Relaxed structures from a DFT study of Mo(NH2)F2 adsorbed on Mo/N-terminated β-Mo2N(001)

They can include metastable forms and reference structures, such as a clean host or a free molecule. Learned potentials proposed many of the starting structures, and made any amorphous part.

A slab (F2H2Mo73N37), relaxed in rev-vdW-DF2 with the first 72 atoms held:
114
Lattice="12.0037 0 0 -3.0009 9.0027 0 0 0 27.5" pbc="T T F"
Mo 1.511 1.5 6
Mo 7.512 1.5 6
Mo -1.49 4.501 6
Mo 4.511 4.501 6
Mo 1.51 7.502 6
Mo 7.512 7.502 6
N 0.01 0 6.094
N 6.012 0 6.094
N 3.011 3.001 6.094
N 9.013 3.001 6.094
N 0.01 6.002 6.094
N 6.012 6.002 6.094
Mo 4.511 1.5 6.189
Mo 10.513 1.5 6.189
Mo 1.511 4.501 6.189
Mo 7.512 4.501 6.189
Mo -1.49 7.502 6.189
Mo 4.511 7.502 6.189
Mo 3.011 0 7.997
Mo 9.013 0 7.997
Mo 0.01 3.001 7.997
Mo 6.012 3.001 7.997
Mo 3.011 6.002 7.997
Mo 9.013 6.002 7.997
N 1.511 1.5 8.091
N 7.512 1.5 8.091
N -1.49 4.501 8.091
N 4.511 4.501 8.091
N 1.51 7.502 8.091
N 7.512 7.502 8.091
Mo 0.01 0 8.185
Mo 6.012 0 8.185
Mo 3.011 3.001 8.185
Mo 9.013 3.001 8.185
Mo 0.01 6.002 8.185
Mo 6.012 6.002 8.185
Mo 4.511 1.5 9.993
Mo 10.513 1.5 9.993
Mo 1.511 4.501 9.993
Mo 7.512 4.501 9.993
Mo -1.49 7.502 9.993
Mo 4.511 7.502 9.993
N 3.011 0 10.088
N 9.013 0 10.088
N 0.01 3.001 10.088
N 6.012 3.001 10.088
N 3.011 6.002 10.088
N 9.013 6.002 10.088
Mo 1.511 1.5 10.182
Mo 7.512 1.5 10.182
Mo -1.49 4.501 10.182
Mo 4.511 4.501 10.182
Mo 1.51 7.502 10.182
Mo 7.512 7.502 10.182
Mo 0.01 0 11.99
Mo 6.012 0 11.99
Mo 3.011 3.001 11.99
Mo 9.013 3.001 11.99
Mo 0.01 6.002 11.99
Mo 6.012 6.002 11.99
N 4.511 1.5 12.084
N 10.513 1.5 12.084
N 1.511 4.501 12.084
N 7.512 4.501 12.084
N -1.49 7.502 12.084
N 4.511 7.502 12.084
Mo 3.011 0 12.178
Mo 9.013 0 12.178
Mo 0.01 3.001 12.178
Mo 6.012 3.001 12.178
Mo 3.011 6.002 12.178
Mo 9.013 6.002 12.178
N 3.025 2.98 14.045
N 8.997 3.018 14.045
N 6.011 6.002 14.047
N 3.009 9 14.049
N -0.001 0.009 14.066
Mo 1.488 1.5 14.147
Mo -1.468 4.5 14.137
Mo 4.527 4.487 14.149
N 0.021 5.994 14.066
Mo 1.517 7.475 14.144
Mo 7.506 7.528 14.135
Mo 7.498 1.513 14.151
Mo 1.507 4.486 14.249
Mo 4.564 1.543 14.252
Mo 10.515 1.514 14.251
Mo 7.463 4.463 14.253
Mo -1.502 7.492 14.255
Mo 4.511 7.502 14.253
Mo 3.024 0.004 16.005
Mo 6.065 0.001 16.042
Mo 0.009 3.007 15.98
Mo 6.01 2.998 15.978
Mo 9.031 2.95 16.033
Mo 2.995 3.058 16.033
Mo 3.02 6.003 15.979
Mo 5.961 6.008 16.041
Mo 8.993 5.994 15.985
Mo 6.008 8.999 15.974
Mo -0.078 6.087 16.138
Mo -2.895 8.927 16.14
N 7.512 1.514 16.34
N 1.509 1.563 16.277
N 4.521 4.489 16.339
N 10.511 4.453 16.265
N 1.583 7.486 16.27
N 7.45 7.517 16.259
Mo -1.516 7.477 17.832
F 9.039 6.037 18.056
N -0.058 8.931 18.111
H 2.601 0.765 18.598
H 0.772 8.589 18.608
F -1.561 7.421 19.748

A slab (F2H2Mo73N37), relaxed in rev-vdW-DF2 with the first 72 atoms held:
114
Lattice="12.0037 0 0 -3.0009 9.0027 0 0 0 27.5" pbc="T T F"
Mo 1.511 1.5 6
Mo 7.512 1.5 6
Mo -1.49 4.501 6
Mo 4.511 4.501 6
Mo 1.51 7.502 6
Mo 7.512 7.502 6
N 0.01 0 6.094
N 6.012 0 6.094
N 3.011 3.001 6.094
N 9.013 3.001 6.094
N 0.01 6.002 6.094
N 6.012 6.002 6.094
Mo 4.511 1.5 6.189
Mo 10.513 1.5 6.189
Mo 1.511 4.501 6.189
Mo 7.512 4.501 6.189
Mo -1.49 7.502 6.189
Mo 4.511 7.502 6.189
Mo 3.011 0 7.997
Mo 9.013 0 7.997
Mo 0.01 3.001 7.997
Mo 6.012 3.001 7.997
Mo 3.011 6.002 7.997
Mo 9.013 6.002 7.997
N 1.511 1.5 8.091
N 7.512 1.5 8.091
N -1.49 4.501 8.091
N 4.511 4.501 8.091
N 1.51 7.502 8.091
N 7.512 7.502 8.091
Mo 0.01 0 8.185
Mo 6.012 0 8.185
Mo 3.011 3.001 8.185
Mo 9.013 3.001 8.185
Mo 0.01 6.002 8.185
Mo 6.012 6.002 8.185
Mo 4.511 1.5 9.993
Mo 10.513 1.5 9.993
Mo 1.511 4.501 9.993
Mo 7.512 4.501 9.993
Mo -1.49 7.502 9.993
Mo 4.511 7.502 9.993
N 3.011 0 10.088
N 9.013 0 10.088
N 0.01 3.001 10.088
N 6.012 3.001 10.088
N 3.011 6.002 10.088
N 9.013 6.002 10.088
Mo 1.511 1.5 10.182
Mo 7.512 1.5 10.182
Mo -1.49 4.501 10.182
Mo 4.511 4.501 10.182
Mo 1.51 7.502 10.182
Mo 7.512 7.502 10.182
Mo 0.01 0 11.99
Mo 6.012 0 11.99
Mo 3.011 3.001 11.99
Mo 9.013 3.001 11.99
Mo 0.01 6.002 11.99
Mo 6.012 6.002 11.99
N 4.511 1.5 12.084
N 10.513 1.5 12.084
N 1.511 4.501 12.084
N 7.512 4.501 12.084
N -1.49 7.502 12.084
N 4.511 7.502 12.084
Mo 3.011 0 12.178
Mo 9.013 0 12.178
Mo 0.01 3.001 12.178
Mo 6.012 3.001 12.178
Mo 3.011 6.002 12.178
Mo 9.013 6.002 12.178
N 3.016 3.001 14.014
N 6.027 5.985 14.049
N 3.018 9.001 14.027
N 0.013 0.002 14.067
Mo 7.532 1.471 14.061
N 9.013 3 14.051
Mo 4.481 4.51 14.081
N 0 6.014 14.062
Mo 1.549 1.512 14.171
Mo 10.49 4.518 14.171
Mo 7.578 4.558 14.236
Mo 1.506 7.547 14.158
Mo 7.531 7.483 14.168
Mo 4.476 1.465 14.261
Mo 10.504 1.485 14.263
Mo 1.513 4.518 14.256
Mo -1.518 7.482 14.258
Mo 4.512 7.479 14.255
Mo 9.019 0.001 15.963
Mo -0.014 2.997 15.965
Mo 3.009 5.997 15.956
Mo 6.027 6.047 16.044
Mo 9.007 5.993 15.994
Mo 11.991 0.002 16.06
Mo 3.074 0.076 16.074
Mo 3.017 2.947 16.126
Mo 9.06 3.017 16.051
Mo 0.025 5.973 16.05
Mo 2.956 8.983 16.099
N 7.57 1.483 16.179
Mo 5.913 2.895 16.233
N 4.506 4.567 16.208
N 1.452 1.505 16.313
N 1.486 7.464 16.308
N -1.485 4.519 16.363
N 7.534 7.499 16.358
Mo 4.798 1.728 17.951
F 6.073 0.109 18.172
N 3.188 3.033 18.243
H 3.45 3.934 18.66
H 2.438 2.627 18.813
F 5.323 2.141 19.751

A slab (F2H2Mo73N37), relaxed in rev-vdW-DF2 with the first 72 atoms held:
114
Lattice="12.0037 0 0 -3.0009 9.0027 0 0 0 27.5" pbc="T T F"
Mo 1.511 1.5 6
Mo 7.512 1.5 6
Mo -1.49 4.501 6
Mo 4.511 4.501 6
Mo 1.51 7.502 6
Mo 7.512 7.502 6
N 0.01 0 6.094
N 6.012 0 6.094
N 3.011 3.001 6.094
N 9.013 3.001 6.094
N 0.01 6.002 6.094
N 6.012 6.002 6.094
Mo 4.511 1.5 6.189
Mo 10.513 1.5 6.189
Mo 1.511 4.501 6.189
Mo 7.512 4.501 6.189
Mo -1.49 7.502 6.189
Mo 4.511 7.502 6.189
Mo 3.011 0 7.997
Mo 9.013 0 7.997
Mo 0.01 3.001 7.997
Mo 6.012 3.001 7.997
Mo 3.011 6.002 7.997
Mo 9.013 6.002 7.997
N 1.511 1.5 8.091
N 7.512 1.5 8.091
N -1.49 4.501 8.091
N 4.511 4.501 8.091
N 1.51 7.502 8.091
N 7.512 7.502 8.091
Mo 0.01 0 8.185
Mo 6.012 0 8.185
Mo 3.011 3.001 8.185
Mo 9.013 3.001 8.185
Mo 0.01 6.002 8.185
Mo 6.012 6.002 8.185
Mo 4.511 1.5 9.993
Mo 10.513 1.5 9.993
Mo 1.511 4.501 9.993
Mo 7.512 4.501 9.993
Mo -1.49 7.502 9.993
Mo 4.511 7.502 9.993
N 3.011 0 10.088
N 9.013 0 10.088
N 0.01 3.001 10.088
N 6.012 3.001 10.088
N 3.011 6.002 10.088
N 9.013 6.002 10.088
Mo 1.511 1.5 10.182
Mo 7.512 1.5 10.182
Mo -1.49 4.501 10.182
Mo 4.511 4.501 10.182
Mo 1.51 7.502 10.182
Mo 7.512 7.502 10.182
Mo 0.01 0 11.99
Mo 6.012 0 11.99
Mo 3.011 3.001 11.99
Mo 9.013 3.001 11.99
Mo 0.01 6.002 11.99
Mo 6.012 6.002 11.99
N 4.511 1.5 12.084
N 10.513 1.5 12.084
N 1.511 4.501 12.084
N 7.512 4.501 12.084
N -1.49 7.502 12.084
N 4.511 7.502 12.084
Mo 3.011 0 12.178
Mo 9.013 0 12.178
Mo 0.01 3.001 12.178
Mo 6.012 3.001 12.178
Mo 3.011 6.002 12.178
Mo 9.013 6.002 12.178
N 6.006 0.009 14.029
N 9.028 2.987 14.048
N 6.02 5.997 14.03
Mo 7.483 1.507 14.085
N 3.001 3.022 14.057
N 0.016 6.005 14.061
Mo 7.524 7.474 14.078
N -2.988 9 14.052
Mo 1.489 1.512 14.161
Mo 10.56 1.536 14.246
Mo -1.475 4.487 14.164
Mo 4.52 4.533 14.162
Mo 1.532 7.516 14.161
Mo 4.508 7.498 14.238
Mo 4.513 1.535 14.252
Mo 1.483 4.482 14.262
Mo 7.52 4.473 14.251
Mo -1.497 7.492 14.264
Mo 0.005 2.995 15.988
Mo 3.014 2.957 16.047
Mo 6.016 2.996 15.972
Mo 9.028 3.033 16.045
Mo 9.017 6.005 15.971
Mo -0.007 8.998 15.973
Mo 0.047 0.018 16.055
Mo -0.03 5.997 16.054
Mo 3.046 6.048 16.119
Mo 5.966 6.014 16.087
Mo 3.045 8.97 16.087
N 7.518 1.559 16.227
N 7.579 7.486 16.209
Mo 5.94 8.922 16.189
N 4.51 4.445 16.299
N 1.447 7.524 16.285
N 1.506 1.515 16.359
N -1.477 4.494 16.36
Mo 4.707 7.685 17.875
F 6.198 0.001 18.21
N 3.142 6.159 18.224
F 6.01 6.167 18.21
H 3.474 5.315 18.703
H 2.302 6.509 18.695

A slab (F2H2Mo73N37), relaxed in rev-vdW-DF2 with the first 72 atoms held:
114
Lattice="12.0037 0 0 -3.0009 9.0027 0 0 0 27.5" pbc="T T F"
Mo 1.511 1.5 6
Mo 7.512 1.5 6
Mo -1.49 4.501 6
Mo 4.511 4.501 6
Mo 1.51 7.502 6
Mo 7.512 7.502 6
N 0.01 0 6.094
N 6.012 0 6.094
N 3.011 3.001 6.094
N 9.013 3.001 6.094
N 0.01 6.002 6.094
N 6.012 6.002 6.094
Mo 4.511 1.5 6.189
Mo 10.513 1.5 6.189
Mo 1.511 4.501 6.189
Mo 7.512 4.501 6.189
Mo -1.49 7.502 6.189
Mo 4.511 7.502 6.189
Mo 3.011 0 7.997
Mo 9.013 0 7.997
Mo 0.01 3.001 7.997
Mo 6.012 3.001 7.997
Mo 3.011 6.002 7.997
Mo 9.013 6.002 7.997
N 1.511 1.5 8.091
N 7.512 1.5 8.091
N -1.49 4.501 8.091
N 4.511 4.501 8.091
N 1.51 7.502 8.091
N 7.512 7.502 8.091
Mo 0.01 0 8.185
Mo 6.012 0 8.185
Mo 3.011 3.001 8.185
Mo 9.013 3.001 8.185
Mo 0.01 6.002 8.185
Mo 6.012 6.002 8.185
Mo 4.511 1.5 9.993
Mo 10.513 1.5 9.993
Mo 1.511 4.501 9.993
Mo 7.512 4.501 9.993
Mo -1.49 7.502 9.993
Mo 4.511 7.502 9.993
N 3.011 0 10.088
N 9.013 0 10.088
N 0.01 3.001 10.088
N 6.012 3.001 10.088
N 3.011 6.002 10.088
N 9.013 6.002 10.088
Mo 1.511 1.5 10.182
Mo 7.512 1.5 10.182
Mo -1.49 4.501 10.182
Mo 4.511 4.501 10.182
Mo 1.51 7.502 10.182
Mo 7.512 7.502 10.182
Mo 0.01 0 11.99
Mo 6.012 0 11.99
Mo 3.011 3.001 11.99
Mo 9.013 3.001 11.99
Mo 0.01 6.002 11.99
Mo 6.012 6.002 11.99
N 4.511 1.5 12.084
N 10.513 1.5 12.084
N 1.511 4.501 12.084
N 7.512 4.501 12.084
N -1.49 7.502 12.084
N 4.511 7.502 12.084
Mo 3.011 0 12.178
Mo 9.013 0 12.178
Mo 0.01 3.001 12.178
Mo 6.012 3.001 12.178
Mo 3.011 6.002 12.178
Mo 9.013 6.002 12.178
N 0 0.009 14.038
N 3.021 2.983 14.043
N 8.998 3.018 14.046
N 6.009 6.003 14.045
Mo -1.47 4.516 14.139
N 0.013 5.999 14.054
Mo 1.506 7.476 14.137
Mo 7.523 7.528 14.136
N 3.009 9 14.051
Mo 1.489 1.48 14.158
Mo 4.562 1.543 14.247
Mo 7.497 1.514 14.152
Mo 10.52 1.516 14.249
Mo 4.519 4.497 14.151
Mo 7.466 4.466 14.249
Mo 1.511 4.484 14.254
Mo -1.509 7.497 14.256
Mo 4.507 7.495 14.253
Mo 6.071 0.015 16.043
Mo 9.022 2.946 16.031
Mo 0.001 3.006 15.973
Mo 3.018 3.042 16.032
Mo 6.005 2.998 15.975
Mo 3.019 6.014 15.973
Mo 5.977 5.997 16.038
Mo 8.989 5.984 16.001
Mo 0.025 8.999 16.032
Mo 6.01 8.993 15.975
Mo -0.066 6.071 16.153
N 1.576 7.5 16.249
Mo -2.863 8.921 16.223
N 7.514 1.515 16.346
N 1.506 1.588 16.294
N 4.519 4.499 16.342
N 10.497 4.46 16.256
N 7.449 7.525 16.258
Mo -1.629 7.585 17.812
F 9.037 6.114 18.134
F 0.057 6.013 18.209
N -0.111 8.936 18.178
H 2.669 0.848 18.586
H 0.719 8.541 18.637
